Relaxed surfaces of Ti4NbTe8 (C2/m)

Miller indices refer to the conventional cell with roughly a = 12.8 Å, b = 7.9 Å, c = 9.3 Å, beta = 133.0°. A slab's termination, or an adsorbate's site, needn't be the most stable one. Unless it was free, the lattice is the bulk crystal's, which may come from another functional.

A (11-1) slab with OH added as an adsorbate (1 H, 2 Nb, 1 O, 16 Te and 8 Ti atoms, net moment 5 μB), relaxed in r2SCAN with the first 13 atoms held:
28
Lattice="7.5558 0 0 -1.9735 7.6173 0 0 0 24.4778" pbc="T T F"
Te 2.184 3.732 6.059
Te 1.04 7.53 6.131
Te 6.81 0.837 6.558
Te 5.783 4.673 6.565
Ti 3.286 6.141 6.749
Ti 4.481 2.199 6.883
Nb 0.733 5.338 7.894
Ti 6.39 0.873 9.284
Ti 5.576 4.468 9.349
Te 3.994 2.181 9.446
Te 3.068 5.965 9.375
Te 0.403 3.138 9.7
Te -0.748 6.954 9.776
Te 6.324 0.66 12.168
Te 5.099 4.485 12.244
Te 2.446 1.627 12.57
Ti -0.081 3.188 12.609
Ti -0.819 6.666 12.642
Te 1.541 5.408 12.786
Nb 4.812 2.256 14.003
Ti 2.297 1.477 15.19
Te -1.295 6.804 15.335
Te -0.235 2.876 15.352
Ti 1.051 5.443 15.657
Te 4.563 0.144 15.838
Te 3.462 3.85 15.868
O 0.99 5.268 17.429
H 1.289 4.842 18.233

A (11-1) slab (2 Nb, 16 Te and 8 Ti atoms, net moment 6 μB), relaxed in r2SCAN with the first 13 atoms held:
26
Lattice="7.5558 0 0 -1.9735 7.6173 0 0 0 24.4778" pbc="T T F"
Te 2.184 3.732 6.059
Te 1.04 7.53 6.131
Te 6.81 0.837 6.558
Te 5.783 4.673 6.565
Ti 3.286 6.141 6.749
Ti 4.481 2.199 6.883
Nb 0.733 5.338 7.894
Ti 6.39 0.873 9.284
Ti 5.576 4.468 9.349
Te 3.994 2.181 9.446
Te 3.068 5.965 9.375
Te 0.403 3.138 9.7
Te -0.748 6.954 9.776
Te 6.335 0.669 12.204
Te 5.184 4.482 12.279
Te 1.593 5.442 12.533
Te 2.518 1.658 12.607
Ti 0.012 3.156 12.635
Ti -0.802 6.749 12.695
Nb 4.857 2.286 14.084
Ti 1.105 5.425 15.096
Ti 2.303 1.48 15.232
Te -0.196 2.949 15.417
Te -1.225 6.788 15.421
Te 4.544 0.092 15.852
Te 3.399 3.887 15.921
